Relaxed point defects in Mn2MoN3 (P63/mmc)

Each is one defect in a periodic cell, named by the atoms that it adds and removes. Nearby atoms may have rearranged, and its site needn't be the most stable one. Unless it was free, the lattice is the bulk crystal's, which may come from another functional.

One N vacancy (Mn48Mo24N71, net moment 0.4 μB), relaxed in r2SCAN:
143
Lattice="0 10.0511 0 -8.8198 5.0256 0 0 0 15.8149" pbc="T T T"
N -4.41 2.513 0
N -5.955 5.026 0
N -2.954 5.026 0
N 0 5.026 0
N -4.41 7.538 0
N -1.449 7.59 0.007
N -5.866 10.051 0
N -2.864 10.051 0
N -7.371 12.615 0.007
Mn 0 1.614 1.21
Mn -4.416 4.138 1.183
Mn -1.469 4.123 1.18
Mn -5.89 6.653 1.184
Mn -2.936 6.652 1.187
Mn 0 6.657 1.175
Mn -7.351 9.148 1.18
Mn -4.403 9.163 1.183
Mn -1.457 9.178 1.205
Mn -5.883 11.678 1.187
Mn -2.93 11.679 1.184
Mn -7.362 14.203 1.205
N -7.365 5.777 2.647
N 0 8.329 2.641
N -1.455 10.803 2.647
N -2.935 3.27 2.661
N 0 3.262 2.654
N -4.416 5.785 2.657
N -1.471 5.794 2.657
N -5.885 8.296 2.661
N -2.941 8.299 2.661
N -7.349 10.819 2.657
N -4.404 10.81 2.657
N -5.879 13.325 2.661
Mo -1.469 4.103 3.948
Mo -5.883 6.613 3.95
Mo 0 6.619 3.944
Mo -7.351 9.128 3.948
Mo -2.937 11.638 3.95
Mo 0 1.586 3.958
Mo -4.409 4.101 3.952
Mo -2.941 6.615 3.952
Mo -4.411 9.126 3.952
Mo -1.47 9.129 3.954
Mo -5.879 11.641 3.952
Mo -7.349 14.154 3.954
N -2.936 3.274 5.245
N 0 3.276 5.243
N -7.349 5.786 5.247
N -4.412 5.787 5.244
N -1.467 5.789 5.241
N -5.883 8.3 5.245
N -2.941 8.3 5.247
N 0 8.298 5.244
N -7.353 10.815 5.241
N -4.408 10.812 5.244
N -1.47 10.811 5.247
N -5.879 13.325 5.247
Mn 0 1.623 6.723
Mn -4.41 4.135 6.72
Mn -1.47 4.136 6.718
Mn -5.88 6.649 6.72
Mn -2.94 6.648 6.72
Mn 0 6.648 6.718
Mn -7.35 9.161 6.718
Mn -4.41 9.161 6.72
Mn -1.471 9.16 6.721
Mn -5.88 11.674 6.72
Mn -2.94 11.674 6.72
Mn -7.349 14.186 6.721
N 0 0 7.907
N -4.41 2.513 7.907
N -1.469 2.514 7.908
N -5.881 5.026 7.907
N -2.94 5.026 7.907
N 0 5.026 7.907
N -7.351 7.539 7.908
N -4.41 7.538 7.907
N -1.469 7.538 7.907
N -5.88 10.051 7.907
N -2.939 10.051 7.907
N -7.351 12.563 7.907
Mn -1.471 0.891 9.093
Mn -5.88 3.402 9.095
Mn -2.94 3.403 9.095
Mn 0 3.403 9.097
Mn -7.349 5.917 9.093
Mn -4.41 5.916 9.095
Mn -1.47 5.916 9.097
Mn -5.88 8.429 9.095
Mn -2.94 8.428 9.095
Mn 0 8.428 9.092
Mn -7.35 10.941 9.097
Mn -4.41 10.942 9.095
N -2.941 1.752 10.568
N 0 1.753 10.571
N -7.349 4.265 10.568
N -4.412 4.264 10.571
N -1.467 4.262 10.574
N -5.879 6.777 10.568
N -2.936 6.777 10.57
N 0 6.775 10.571
N -7.353 9.287 10.574
N -4.408 9.29 10.571
N -1.47 9.291 10.568
N -5.883 11.803 10.57
Mo -1.47 0.922 11.86
Mo -5.883 3.439 11.865
Mo -2.941 3.436 11.863
Mo 0 3.432 11.871
Mo -7.349 5.948 11.86
Mo -1.469 5.948 11.867
Mo -4.409 5.95 11.863
Mo -5.879 8.461 11.863
Mo -2.937 8.464 11.865
Mo 0 8.465 11.857
Mo -7.351 10.974 11.867
Mo -4.411 10.976 11.863
N 0 1.722 13.174
N -2.941 1.752 13.153
N -7.365 4.274 13.168
N -4.416 4.266 13.158
N -1.471 4.257 13.158
N -5.879 6.778 13.153
N -2.935 6.781 13.154
N 0 6.789 13.161
N -7.349 9.283 13.158
N -4.404 9.292 13.158
N -1.455 9.299 13.168
N -5.885 11.806 13.154
Mn -1.457 0.874 14.61
Mn -5.89 3.398 14.63
Mn -2.936 3.399 14.628
Mn 0 3.394 14.64
Mn -7.362 5.899 14.61
Mn -4.416 5.913 14.632
Mn -1.469 5.928 14.635
Mn -5.883 8.425 14.628
Mn -2.93 8.424 14.63
Mn 0 8.437 14.605
Mn -4.403 10.939 14.632
Mn -7.351 10.954 14.635
N -1.449 2.461 15.808
N -7.371 7.487 15.808
